Relaxed structures: MgNi on amorphous HfSiO4

The learned potential PET-MAD made the oxide and the electrode by melting and quenching. DFT then relaxed the atoms toward forces of 0.1 eV/Å.

A periodic stack of oxide and electrode (Hf19Mg36Ni35O76Si19), relaxed in r2SCAN:
185
Lattice="10.5 0 0 0 10.5 0 0 0 25.5814" pbc="T T T"
O 5.082 3.655 0.174
Si 3.494 3.988 0.307
O 7.084 5.205 0.291
Si 6.19 6.578 0.282
O 3.014 8.217 0.3
Si 2.613 9.797 0.336
Si 6.695 3.629 0.387
O 2.968 5.531 0.524
O 7.111 7.795 0.752
O 10.349 5.881 0.946
Si 10.045 10.155 0.917
O 6.45 0.044 1.031
O 3.686 0.149 1.2
O 1.209 10.09 1.217
Si 3.414 6.927 1.27
O 5.007 6.642 1.408
O 9.288 8.955 1.646
O 3.068 3.205 1.667
O 9.778 0.955 1.85
O 7.3 3.05 1.764
Si 5.093 0.208 1.993
Hf 7.397 8.982 2.279
O 0.174 3.077 2.401
Hf 0.09 5.027 2.699
O 2.723 7.238 2.677
O 5.14 1.475 2.944
Hf 8.706 2.407 2.943
O 5.274 9.347 2.896
Hf 1.032 1.035 3.067
Si 3.037 3.567 3.232
O 7.865 0.289 3.469
O 2.02 4.798 3.465
O 8.973 4.317 3.808
O 2.538 2.146 3.915
O 4.431 3.798 4.032
O 7.03 7.96 4.004
O 0.236 6.549 4.093
O 1.206 9.991 4.18
O 10.162 1.606 4.475
O 4.601 6.559 4.586
Hf 2.516 6.671 4.623
O 7.535 2.386 4.819
Hf 4.504 1.672 4.854
Hf 4.993 8.768 4.916
Si 7.474 0.729 4.975
O 3.597 10.442 5.096
O 6.01 0.22 5.381
O 7.052 5.62 5.436
Si 7.312 7.222 5.428
Si 10.229 6.833 5.619
Hf 8.433 4.089 5.832
Hf 4.812 4.9 5.824
O 8.832 7.606 5.811
O 3.315 8.164 5.78
Hf 1.937 9.639 6.03
O 8.552 0.331 6.125
Si 9.939 1.231 6.059
O 2.821 5.259 6.052
O 0.981 7.717 6.124
O 10.052 5.359 6.312
O 4.461 2.886 6.426
O 6.232 7.952 6.411
O 0.61 0.458 6.784
O 9.621 2.67 6.754
Mg 1.334 4.855 7.444
Mg 3.596 2.393 8.227
Mg 5.886 7.352 8.467
Mg 6.423 3.688 8.579
Mg 10.014 2.687 8.749
Mg 7.708 0.298 8.87
Mg 3.964 10.048 8.959
Mg 9.325 7.328 9.443
Mg 3.478 5.233 9.521
Ni 1.767 3.473 9.601
Ni 5.671 1.54 9.947
Ni 0.26 5.131 9.875
Ni 8.008 2.377 10.243
Ni 6.065 9.481 10.257
Ni 5.714 5.325 10.579
Mg 8.314 4.893 10.655
Ni 7.046 7.302 10.718
Ni 3.879 2.965 10.852
Ni 8.313 9.311 10.877
Mg 1.679 1.469 11.142
Ni 10.253 3.208 11.139
Mg 4.503 7.614 11.144
Mg 0.282 9.377 11.063
Mg 1.322 6.683 11.351
Ni 6.162 3.196 11.611
Ni 7.175 0.734 11.675
Ni 9.53 1.012 11.742
Mg 4.597 0.383 11.853
Ni 1.821 4.148 11.936
Ni 9.001 7.355 12.082
Ni 8.36 2.94 12.522
Mg 4.121 4.958 12.633
Mg 6.831 5.736 12.936
Mg 6.543 8.867 12.895
Mg 2.643 9.04 13.014
Mg 10.05 5.057 13.172
Ni 8.989 9.595 13.153
Ni 0.606 0.093 13.287
Ni 0.601 2.539 13.324
Ni 0.356 8.043 13.409
Mg 3.239 2.38 13.495
Ni 2.275 6.446 13.598
Ni 4.535 7.332 13.713
Mg 6.248 1.714 13.842
Mg 9.21 1.448 14.512
Ni 7.783 3.838 14.486
Ni 1.803 4.293 14.461
Ni 4.705 9.863 14.515
Mg 8.546 7.365 14.689
Mg 2.144 0.459 15.243
Ni 2.991 8.085 15.338
Ni 10.11 9.36 15.372
Mg 5.566 4.143 15.65
Ni 3.477 5.679 15.577
Mg 0.821 6.772 15.583
Mg 7.189 10.065 15.799
Ni 0.783 2.65 16.034
Ni 3.194 3.001 16.027
Mg 5.43 7.478 16.034
Ni 7.251 2.182 16.125
Ni 4.922 1.334 16.163
Mg 9.264 4.332 16.386
Ni 3.937 9.664 16.747
Ni 1.659 4.707 16.839
Ni 1.462 9.184 16.852
Mg 9.961 0.631 17.245
Mg 9.658 8.055 17.575
Mg 2.749 7.186 17.741
Mg 2.807 1.01 17.938
Mg 3.713 4.308 18.138
Mg 6.27 1.654 18.393
Hf 0.547 3.175 18.469
O 9.298 4.328 18.538
O 9.995 1.404 19.094
O 9.121 6.976 19.218
O 2.14 2.176 19.42
Si 8.596 5.356 19.541
O 7.001 5.197 19.661
O 3.997 3.81 20.103
O 7.799 0.505 20.226
Si 9.299 1.167 20.533
O 6.111 2.352 20.45
Si 2.844 2.824 20.74
Si 9.754 7.072 20.785
O 0.828 7.288 20.928
Hf 5.791 4.38 20.989
O 9.304 5.499 21.037
Si 6.596 0.996 21.227
O 9.117 2.634 21.232
O 5.416 10.423 21.397
O 1.738 3.754 21.474
O 10.015 0.181 21.586
O 8.921 8.121 21.666
O 3.347 1.731 21.834
O 4.617 5.671 22.055
O 1.975 9.663 22.12
O 6.488 7.464 22.179
O 6.99 4.226 22.517
Hf 1.883 7.651 22.562
Hf 3.827 10.438 22.618
O 7.274 1.368 22.687
O 3.931 8.116 22.773
Si 5.115 6.964 22.869
Si 7.852 7.973 22.892
Hf 8.476 3.157 23.041
Hf 0.442 10.494 23.307
Hf 1.248 3.744 23.362
O 0.275 1.994 23.491
O 1.423 5.877 23.536
O 7.53 9.344 23.661
O 9.843 4.449 23.892
O 8.463 6.911 23.938
O 0.49 8.246 23.856
O 5.037 0.336 24.156
O 5.429 6.716 24.441
Hf 6.879 0.456 24.527
O 2.348 10.416 24.459
O 2.708 3.411 24.625
Hf 10.213 6.363 24.618
O 7.394 2.605 24.863
O 9.665 10.444 24.978

A periodic stack of oxide and electrode (Hf19Mg36Ni35O76Si19), relaxed in r2SCAN:
185
Lattice="10.5 0 0 0 10.5 0 0 0 25.9464" pbc="T T T"
O 6.282 1.254 0.202
Hf 5.663 3.276 0.237
O 4.08 0.013 0.299
O 8.954 8.506 0.399
O 9.194 0.945 0.589
O 6.364 9.318 0.698
O 4.125 4.779 0.758
O 1.817 8.89 0.818
Si 5.499 0.152 1.122
Hf 2.246 0.608 1.163
Si 5.766 7.872 1.237
O 2.117 6.507 1.418
O 9.177 6.255 1.453
O 2.916 2.379 1.6
O 0.592 4.077 1.627
O 4.374 8.173 1.936
Hf 2.465 4.276 1.994
Si 9.432 0.995 2.177
O 5.932 3.466 2.195
O 6.893 7.428 2.278
O 0.555 0.726 2.467
Hf 9.402 4.397 2.544
Hf 8.63 8.202 2.525
O 5.417 0.422 2.677
O 9.01 2.447 2.745
Hf 2.546 7.99 2.709
O 8.7 10.168 2.803
O 2.818 10.137 3.022
O 5.152 5.733 3.411
Si 6.054 4.374 3.488
O 0.728 8.514 3.642
O 7.616 4.852 3.819
O 2.582 4.134 3.943
O 10.295 5.012 4.152
Hf 1.295 0.137 4.449
O 3.313 7.186 4.375
O 8.931 7.713 4.443
Hf 4.653 10.147 4.367
O 5.527 8.418 4.514
Si 4.914 6.899 4.587
O 1.297 2.023 4.931
O 5.806 3.652 4.933
Si 10.371 8.151 5.016
Si 2.137 3.364 5.301
O 2.906 10.143 5.509
O 5.504 0.787 5.692
Si 0.049 5.378 5.698
O 0.544 6.93 5.839
O 10.499 9.601 5.777
Hf 7.215 5.011 5.929
O 5.693 6.26 5.878
O 3.39 2.966 6.226
O 1.193 4.352 6.258
Hf 5.239 2.458 6.61
O 9.164 5.29 6.563
O 6.864 3.594 7.212
Mg 2.843 9.838 7.457
Mg 9.921 10.037 7.838
Mg 7.82 2.699 8.744
Mg 9.355 5.659 8.679
Mg 1.429 3.657 8.779
Mg 5.929 9.777 9.094
Ni 10.149 1.557 9.33
Ni 1.485 10.496 9.461
Ni 8.132 0.319 9.604
Mg 4.836 3.806 9.687
Ni 3.532 9.276 9.678
Mg 1.215 7.827 9.84
Mg 3.713 1.229 10.069
Ni 9.687 3.656 10.147
Mg 4.183 6.966 10.345
Ni 6.224 1.576 10.426
Mg 8.399 8.135 10.409
Ni 10.084 10.03 10.624
Ni 2.833 4.816 10.747
Ni 0.565 5.391 10.738
Ni 8.533 5.538 11.057
Mg 1.111 2.235 11.341
Ni 5.059 9.25 11.508
Mg 8.711 1.746 11.67
Ni 7.224 10.085 11.704
Mg 2.403 9.663 11.852
Ni 3.801 3.027 11.998
Mg 6.503 3.848 12.101
Ni 2.226 6.764 12.111
Ni 9.817 4.072 12.497
Mg 6.395 7.161 12.487
Mg 10.273 6.895 12.636
Ni 1.7 4.408 12.74
Mg 5.369 1.004 12.841
Ni 3.995 8.003 13.138
Ni 8.364 8.641 13.148
Mg 10.326 10.103 13.145
Mg 4.044 5.296 13.184
Ni 8.124 5.626 13.329
Mg 2.421 1.668 13.796
Ni 7.977 0.586 13.869
Ni 10.226 1.976 13.939
Ni 1.771 8.475 13.923
Ni 6.247 9.21 14.1
Mg 8.21 3.362 14.443
Ni 4.851 3.001 14.466
Ni 6.201 4.995 14.534
Ni 0.363 4.084 14.635
Ni 10.08 8.122 14.817
Ni 2.675 3.861 14.944
Mg 1.677 6.275 14.989
Ni 7.57 7.329 14.98
Mg 3.819 9.692 15.033
Ni 9.496 5.849 15.198
Mg 4.934 7.03 15.389
Ni 8.321 9.548 15.566
Mg 6.116 0.773 15.788
Mg 0.941 10.239 15.832
Ni 1.07 2.396 16.023
Ni 3.456 1.545 16.131
Ni 6.459 3.167 16.174
Mg 9.084 1.453 16.312
Ni 6.257 8.771 16.601
Mg 7.343 5.426 16.753
Mg 4.311 4.247 16.872
Mg 10.292 4.338 17.112
Mg 9.209 7.63 17.092
Si 2.234 2.245 17.839
Mg 7.652 10.055 18.145
Mg 4.257 10.199 18.074
Mg 7.459 2.955 18.521
O 3.448 3.36 18.539
Mg 5.563 7.23 18.461
O 1.552 1.776 19.277
O 3.116 9.08 19.585
O 4.432 0.868 19.789
Hf 4.468 2.818 20.14
O 1.618 6.691 20.219
O 6.494 2.873 20.299
O 4.321 6.851 20.337
Si 2.872 7.703 20.378
O 9.296 2.296 20.855
Hf 0.756 2.219 21.012
O 1.042 4.199 21.112
Hf 3.403 10.469 21.256
Si 0.903 5.765 21.419
O 1.33 0.12 21.542
O 7.535 0.225 21.63
O 3.111 2.202 21.607
O 4.277 4.505 21.599
O 6.498 5.824 21.634
Si 4.928 6.008 21.656
O 9.862 6.199 21.687
Hf 7.615 2.193 21.855
O 2.733 8.352 21.904
O 5.163 9.732 22.151
O 7.522 8.123 22.336
Si 6.777 9.531 22.391
Hf 8.166 6.24 22.666
O 1.785 6.124 22.759
O 5.513 2.038 22.852
O 4.342 6.814 22.963
O 0.562 1.865 23.12
O 8.145 4.03 23.078
Hf 3.841 3.314 23.283
Si 2.771 7.312 23.267
O 3.196 0.259 23.426
Hf 1.153 10.362 23.508
O 8.202 1.699 24.016
O 9.842 9.789 24.026
O 6.718 9.922 24.036
Hf 4.985 0.582 24.181
O 2.125 3.599 24.279
O 1.994 8.424 24.264
O 5.032 4.709 24.433
Si 0.881 2.624 24.524
Si 8.49 3.245 24.486
O 8.464 6.452 24.645
O 4.299 2.318 25.008
O 10.04 3.41 24.98
O 3.058 6.597 25.032
Hf 8.409 10.31 25.168
O 1.296 1.222 25.36
Si 4.436 5.801 25.474
O 0.389 6.857 25.468
O 7.515 3.735 25.685
O 5.567 6.87 25.919
Si 9.344 6.954 25.888
Si 1.811 7.494 25.879

A periodic stack of oxide and electrode (Hf19Mg36Ni35O76Si19), relaxed in r2SCAN:
185
Lattice="10.5 0 0 0 10.5 0 0 0 26.0171" pbc="T T T"
O 9.028 3.676 0.007
O 10.097 8.813 0.025
Hf 1.426 9.484 0.105
O 3.533 10.068 0.179
O 1.61 3.398 0.274
O 5.327 7.915 0.393
Si 8.551 8.966 0.389
Hf 7.251 4.274 0.598
O 8.199 0.043 0.657
Hf 10.341 4.636 1.035
O 1.204 0.628 1.094
O 4.056 1.873 1.141
O 2.368 7.999 1.255
O 6.917 2.229 1.615
O 8.187 8.109 1.69
Si 7.271 0.626 1.825
Hf 1.999 2.232 1.808
Hf 4.435 8.952 1.767
O 8.487 5.247 1.931
O 5.599 4.476 1.97
O 0.242 6.524 2.103
O 5.818 10.426 2.078
Si 1.456 7.519 2.528
O 0.303 3.193 2.554
Hf 5.195 2.56 2.807
Hf 8.924 6.932 3.143
O 4.69 7.5 3.143
O 0.738 8.95 3.07
O 8.087 0.536 3.236
O 3.274 3.22 3.175
O 3.213 9.612 3.328
Hf 5.508 5.746 3.596
O 2.259 6.848 3.723
O 1.595 1.111 3.808
Si 1.748 9.962 3.928
O 7.135 6.613 4.059
Hf 10.269 2.329 4.359
O 6.03 3.857 4.401
O 8.602 8.613 4.399
O 4.798 1.547 4.51
Si 8.477 10.214 4.596
O 8.503 3.008 4.707
O 9.627 5.907 4.789
Hf 3.435 7.864 5.016
O 9.817 0.485 5.065
Hf 3.034 2.513 5.132
O 1.926 9.398 5.439
Si 7.18 3.462 5.5
O 5.035 6.516 5.499
O 1.065 3.163 5.576
O 4.955 9.141 5.647
Hf 6.742 8.062 5.689
O 7.24 10.159 5.685
O 3.471 4.146 6.084
O 7.605 4.806 6.319
Si 8.969 5.765 6.258
Hf 5.357 0.51 6.461
O 6.611 2.309 6.481
O 2.494 6.756 6.468
O 3.304 1.215 6.644
Hf 1.65 4.941 6.841
O 8.411 7.218 6.789
O 10.09 5.103 7.241
Mg 4.539 5.514 7.17
Mg 1.888 10.213 7.271
Mg 7.258 2.033 8.348
Mg 2.544 7.475 8.363
Mg 9.184 8.262 8.393
Mg 3.41 2.127 8.51
Mg 5.402 8.415 8.641
Mg 10.116 3.936 9.012
Ni 5.346 0.467 9.071
Ni 2.267 4.687 9.151
Mg 10.278 0.85 9.444
Ni 3.246 9.951 9.382
Ni 1.004 9.064 9.512
Ni 4.195 5.982 9.592
Mg 6.505 4.707 9.692
Ni 1.721 2.475 10.317
Mg 0.61 6.71 10.391
Mg 7.666 10.479 10.391
Ni 8.217 2.813 10.462
Ni 5.98 2.041 10.668
Ni 3.701 1.27 10.911
Ni 9.559 8.792 10.864
Mg 4.033 3.795 10.964
Mg 7.223 7.507 11.002
Mg 3.593 8.128 11.055
Ni 0.959 4.395 11.205
Mg 1.622 0.025 11.543
Mg 8.89 5.068 11.53
Ni 5.3 5.963 11.646
Mg 10.141 2.39 12.079
Ni 6.575 3.894 12.126
Mg 5.287 10.258 12.059
Mg 2.668 5.909 12.448
Ni 1.246 8.182 12.354
Ni 9.555 10.451 12.487
Ni 7.468 9.276 12.733
Ni 4.97 2.321 12.902
Mg 7.52 1.479 13.015
Mg 2.313 2.858 13.027
Ni 5.642 7.776 13.07
Mg 9.398 7.626 13.19
Ni 7.05 5.866 13.382
Ni 4.656 4.676 13.531
Ni 8.496 3.791 13.631
Mg 0.323 4.943 13.718
Mg 3.361 8.173 14.097
Mg 3.508 0.505 14.163
Mg 0.68 9.783 14.242
Ni 10.139 1.654 14.57
Ni 1.137 7.205 14.643
Ni 5.884 9.569 14.654
Ni 8.5 10.003 14.676
Ni 7.452 7.832 14.789
Ni 5.787 1.307 14.933
Ni 3.879 2.92 14.996
Ni 2.765 5.196 14.981
Ni 8.777 5.839 15.034
Mg 6.467 3.817 15.053
Mg 5.312 6.515 15.361
Ni 1.348 3.307 15.467
Ni 9.55 3.696 15.663
Ni 9.708 8.052 15.783
Ni 1.743 0.997 15.887
Mg 8.035 1.601 16.071
Ni 10.041 10.409 16.363
Mg 0.418 5.656 16.623
Mg 1.564 8.933 16.781
Mg 4.235 1.099 16.951
Mg 7.575 9.259 17.019
Mg 3.146 3.805 17.196
Mg 0.144 2.124 17.413
O 0.179 5.197 18.851
O 2.724 4.046 19.138
O 7.148 9.6 19.128
O 8.318 6.774 19.309
O 8.327 4.074 19.388
Si 9.18 5.434 19.581
O 5.125 0.813 19.914
Hf 4.202 2.585 19.897
Si 1.459 4.754 19.856
O 5.807 3.599 20.011
Si 6.665 0.34 20.109
O 7.623 1.656 20.113
Si 7.351 3.24 20.375
O 1.939 6.119 20.548
Hf 7.455 8.083 20.563
O 0.93 3.659 20.933
O 9.612 5.491 21.127
O 5.785 7.29 21.212
O 1.836 8.562 21.475
O 6.927 10.013 21.541
O 1.646 1.38 21.932
O 3.351 3.324 21.924
O 7.633 3.649 21.926
Si 1.951 7.013 21.885
O 8.78 7.799 21.993
Si 1.734 2.969 22.155
Si 9.536 6.426 22.429
Hf 2.306 10.126 22.54
O 5.587 1.844 22.621
O 3.443 6.739 22.551
Si 5.07 6.747 22.563
O 5.698 5.206 22.775
O 0.626 6.642 22.814
O 4.205 9.88 22.827
Si 7.238 4.566 23.203
Hf 5.898 0.1 23.279
O 8.471 5.614 23.419
Hf 4.592 3.324 23.626
O 1.224 3.522 23.586
O 5.654 7.588 23.82
O 1.527 9.768 24.21
O 6.616 3.679 24.446
O 3.625 1.847 24.597
O 3.352 4.585 24.612
Si 1.788 4.326 24.916
O 7.597 8.512 25.146
O 5.753 0.573 25.24
Si 6.366 7.441 25.301
O 0.785 5.477 25.447
O 6.861 5.966 25.66
Si 4.278 0.954 25.787
